Relaxed structures from a DFT study of P on Ti's site in Ti (P63/mmc)

They can include metastable forms and reference structures, such as a clean host or a free molecule. Learned potentials proposed many of the starting structures, and made any amorphous part.

A periodic cell (PTi95), relaxed in PBEsol:
96
Lattice="11.6032 0 0 -5.8016 10.0487 0 0 0 13.7671" pbc="T T T"
P 0.003 1.676 1.142
Ti 2.804 1.705 1.145
Ti 5.806 1.692 1.142
Ti 8.804 1.705 1.14
Ti -1.424 4.088 1.142
Ti 1.427 4.09 1.142
Ti 4.349 4.186 1.142
Ti 7.259 4.187 1.143
Ti -2.909 6.696 1.143
Ti 0.003 6.682 1.143
Ti 2.917 6.695 1.143
Ti 5.803 6.704 1.142
Ti -1.459 9.224 1.142
Ti 1.472 9.222 1.143
Ti -4.417 9.282 1.141
Ti 4.434 9.286 1.144
Ti 4.327 0.843 3.414
Ti 7.282 0.842 3.414
Ti 1.385 0.871 3.386
Ti 10.217 0.879 3.388
Ti 0.007 3.277 3.387
Ti 5.804 3.364 3.442
Ti -1.436 5.836 3.413
Ti 1.443 5.837 3.414
Ti 4.365 5.858 3.443
Ti 7.246 5.856 3.442
Ti -2.91 8.4 3.414
Ti 0.005 8.374 3.42
Ti 2.924 8.399 3.413
Ti 2.948 3.379 3.458
Ti 8.657 3.375 3.457
Ti 5.809 8.32 3.457
Ti 0.004 1.676 5.732
Ti 2.897 1.667 5.708
Ti 5.806 1.672 5.709
Ti 8.711 1.666 5.71
Ti -1.438 4.186 5.707
Ti 1.443 4.188 5.71
Ti 4.356 4.189 5.748
Ti 7.252 4.19 5.747
Ti -2.892 6.704 5.708
Ti 0.001 6.695 5.725
Ti 2.899 6.704 5.709
Ti 5.804 6.695 5.747
Ti -4.341 9.221 5.71
Ti -1.447 9.215 5.725
Ti 1.459 9.214 5.725
Ti 4.354 9.221 5.708
Ti 1.47 0.828 8.025
Ti 4.359 0.848 8.025
Ti 7.248 0.846 8.026
Ti 10.139 0.827 8.025
Ti 2.876 3.334 8.026
Ti 5.805 3.338 8.026
Ti 8.731 3.334 8.026
Ti 0.002 3.371 8.025
Ti -1.458 5.861 8.025
Ti 1.464 5.864 8.026
Ti 4.342 5.869 8.025
Ti 7.267 5.87 8.026
Ti -2.899 8.366 8.026
Ti 0.004 8.374 8.025
Ti 2.911 8.367 8.025
Ti 5.806 8.404 8.026
Ti 0.004 1.676 10.318
Ti 2.897 1.667 10.344
Ti 5.805 1.672 10.344
Ti 8.711 1.666 10.342
Ti -1.438 4.186 10.342
Ti 1.442 4.187 10.344
Ti 4.356 4.19 10.304
Ti 7.252 4.191 10.304
Ti -2.892 6.704 10.343
Ti 0.001 6.696 10.327
Ti 2.899 6.704 10.344
Ti 5.804 6.695 10.304
Ti -4.342 9.221 10.343
Ti -1.447 9.216 10.327
Ti 1.459 9.214 10.326
Ti 4.353 9.221 10.342
Ti 4.325 0.844 12.639
Ti 7.281 0.841 12.637
Ti 2.95 3.377 12.595
Ti 5.805 3.365 12.608
Ti 8.658 3.377 12.594
Ti -1.436 5.836 12.638
Ti 1.444 5.838 12.638
Ti 4.364 5.857 12.609
Ti 7.247 5.858 12.609
Ti 5.806 8.32 12.595
Ti -2.91 8.398 12.637
Ti 0.006 8.375 12.631
Ti 2.924 8.4 12.638
Ti 1.389 0.876 12.665
Ti 10.22 0.876 12.663
Ti 0.003 3.276 12.665
